Relaxed surfaces of BaCu4Ge2 (R-3m)

Miller indices refer to the conventional cell with roughly a = 4.2 Å, c = 24.6 Å. A slab's termination, or an adsorbate's site, needn't be the most stable one. Unless it was free, the lattice is the bulk crystal's, which may come from another functional.

A (0001) slab (2 Ba, 8 Cu and 4 Ge atoms), relaxed in r2SCAN:
14
Lattice="4.1337 0 0 0 7.1598 0 0 0 24.3082" pbc="T T F"
Ba 0 7.109 8.2
Ge 0 2.449 10.156
Ge 2.067 5.933 10.282
Cu 2.067 1.197 10.902
Cu 0 4.779 10.884
Cu 2.067 3.591 11.538
Cu 0 7.141 11.687
Cu 0 2.406 12.621
Cu 2.067 5.956 12.77
Cu 2.067 1.19 13.406
Cu 0 4.768 13.424
Ge 2.067 3.614 14.026
Ge 0 7.098 14.152
Ba 0 2.438 16.109

A (0001) slab with H added as an adsorbate (4 Ba, 16 Cu, 8 Ge and 1 H atoms), relaxed in r2SCAN with the first 18 atoms held:
29
Lattice="4.1337 7.1598 0 -4.1337 7.1598 0 0 0 24.3082" pbc="T T F"
Ba 0 7.109 6.95
Ba 0 14.269 6.95
Ge 0 2.449 8.906
Ge 0 9.609 8.906
Ge -2.067 5.933 9.032
Ge 2.067 5.933 9.032
Cu 0 4.779 9.634
Cu 0 11.938 9.634
Cu -2.067 8.357 9.652
Cu 2.067 8.357 9.652
Cu -2.067 3.591 10.288
Cu 2.067 3.591 10.288
Cu 0 7.141 10.437
Cu 0 14.3 10.437
Cu 0 2.406 11.371
Cu 0 9.566 11.371
Cu -2.067 5.956 11.52
Cu 2.067 5.956 11.52
Cu 2.067 8.358 12.15
Cu -0.003 4.767 12.167
Cu -2.067 8.344 12.15
Cu 0.003 11.927 12.167
Ge 2.067 3.606 12.745
Ge -2.067 3.615 12.793
Ge 0.005 7.104 12.9
Ge -0.005 14.264 12.9
Ba 0.086 2.421 14.959
Ba -0.086 9.581 14.959
H -2.067 9.641 16.508

A (0001) slab with H added as an adsorbate (4 Ba, 16 Cu, 8 Ge and 1 H atoms), relaxed in r2SCAN with the first 18 atoms held:
29
Lattice="4.1337 7.1598 0 -4.1337 7.1598 0 0 0 24.3082" pbc="T T F"
Ba 0 7.109 6.95
Ba 0 14.269 6.95
Ge 0 2.449 8.906
Ge 0 9.609 8.906
Ge -2.067 5.933 9.032
Ge 2.067 5.933 9.032
Cu 0 4.779 9.634
Cu 0 11.938 9.634
Cu -2.067 8.357 9.652
Cu 2.067 8.357 9.652
Cu -2.067 3.591 10.288
Cu 2.067 3.591 10.288
Cu 0 7.141 10.437
Cu 0 14.3 10.437
Cu 0 2.406 11.371
Cu 0 9.566 11.371
Cu -2.067 5.956 11.52
Cu 2.067 5.956 11.52
Cu 0 4.764 12.193
Cu -2.064 8.36 12.171
Cu 2.064 8.36 12.171
Cu 0 11.914 12.158
Ge -2.08 3.625 12.78
Ge 2.08 3.625 12.78
Ge 0 14.264 12.811
Ge 0 7.099 12.898
H 0 14.207 14.41
Ba 0 2.525 14.863
Ba 0 9.582 14.873

A (0001) slab with CO added as an adsorbate (4 Ba, 1 C, 16 Cu, 8 Ge and 1 O atoms), relaxed in r2SCAN with the first 18 atoms held:
30
Lattice="4.1337 7.1598 0 -4.1337 7.1598 0 0 0 24.3082" pbc="T T F"
Ba 0 7.109 6.95
Ba 0 14.269 6.95
Ge 0 2.449 8.906
Ge 0 9.609 8.906
Ge -2.067 5.933 9.032
Ge 2.067 5.933 9.032
Cu 0 4.779 9.634
Cu 0 11.938 9.634
Cu -2.067 8.357 9.652
Cu 2.067 8.357 9.652
Cu -2.067 3.591 10.288
Cu 2.067 3.591 10.288
Cu 0 7.141 10.437
Cu 0 14.3 10.437
Cu 0 2.406 11.371
Cu 0 9.566 11.371
Cu -2.067 5.956 11.52
Cu 2.067 5.956 11.52
Cu 2.067 8.347 12.149
Cu 0.001 4.768 12.171
Cu -2.066 8.356 12.168
Cu -0.004 11.919 12.161
Ge -2.066 3.62 12.759
Ge 2.061 3.621 12.774
Ge -0.003 7.094 12.907
Ge 0.006 14.244 12.897
Ba -0.013 2.437 14.883
Ba 0.016 9.635 14.876
C 1.94 3.826 16.338
O -1.203 11.373 16.834

A (0001) slab with CO added as an adsorbate (4 Ba, 1 C, 16 Cu, 8 Ge and 1 O atoms), relaxed in r2SCAN with the first 18 atoms held:
30
Lattice="4.1337 7.1598 0 -4.1337 7.1598 0 0 0 24.3082" pbc="T T F"
Ba 0 7.109 6.95
Ba 0 14.269 6.95
Ge 0 2.449 8.906
Ge 0 9.609 8.906
Ge -2.067 5.933 9.032
Ge 2.067 5.933 9.032
Cu 0 4.779 9.634
Cu 0 11.938 9.634
Cu -2.067 8.357 9.652
Cu 2.067 8.357 9.652
Cu -2.067 3.591 10.288
Cu 2.067 3.591 10.288
Cu 0 7.141 10.437
Cu 0 14.3 10.437
Cu 0 2.406 11.371
Cu 0 9.566 11.371
Cu -2.067 5.956 11.52
Cu 2.067 5.956 11.52
Cu 0 11.894 12.135
Cu 0 4.804 12.192
Cu -2.072 8.352 12.172
Cu 2.074 8.352 12.175
Ge -2.042 3.615 12.766
Ge 2.041 3.614 12.767
Ge 0.002 7.16 12.935
Ge 0.001 14.207 12.853
Ba -0.001 2.261 14.848
Ba 0.004 9.853 14.893
C 0.013 13.811 15.476
O 0.017 12.669 15.737

A (0001) slab with CO added as an adsorbate (4 Ba, 1 C, 16 Cu, 8 Ge and 1 O atoms), relaxed in r2SCAN with the first 18 atoms held:
30
Lattice="4.1337 7.1598 0 -4.1337 7.1598 0 0 0 24.3082" pbc="T T F"
Ba 0 7.109 6.95
Ba 0 14.269 6.95
Ge 0 2.449 8.906
Ge 0 9.609 8.906
Ge -2.067 5.933 9.032
Ge 2.067 5.933 9.032
Cu 0 4.779 9.634
Cu 0 11.938 9.634
Cu -2.067 8.357 9.652
Cu 2.067 8.357 9.652
Cu -2.067 3.591 10.288
Cu 2.067 3.591 10.288
Cu 0 7.141 10.437
Cu 0 14.3 10.437
Cu 0 2.406 11.371
Cu 0 9.566 11.371
Cu -2.067 5.956 11.52
Cu 2.067 5.956 11.52
Cu -0.036 11.894 12.144
Cu -0.002 4.79 12.197
Cu -2.088 8.407 12.175
Cu 2.132 8.369 12.234
Ge 1.998 3.622 12.777
Ge -2.059 3.686 12.781
Ge -4.013 7.007 12.897
Ge -0.189 7.105 12.914
C 1.391 7.748 13.915
Ba -0.151 2.224 14.876
Ba -0.054 10.055 14.953
O 1.668 7.986 15.12
